Relaxed crystal structures

Y2CuSe (R-3m), relaxed in r2SCAN:
{"group": "R-3m", "cell": {"a": 3.936, "c": 21.29}, "sites": [["Cu", "3a", 0, 0, 0], ["Se", "3b", 0, 0, 0.5], ["Y", "6c", 0, 0, 0.2525]]}
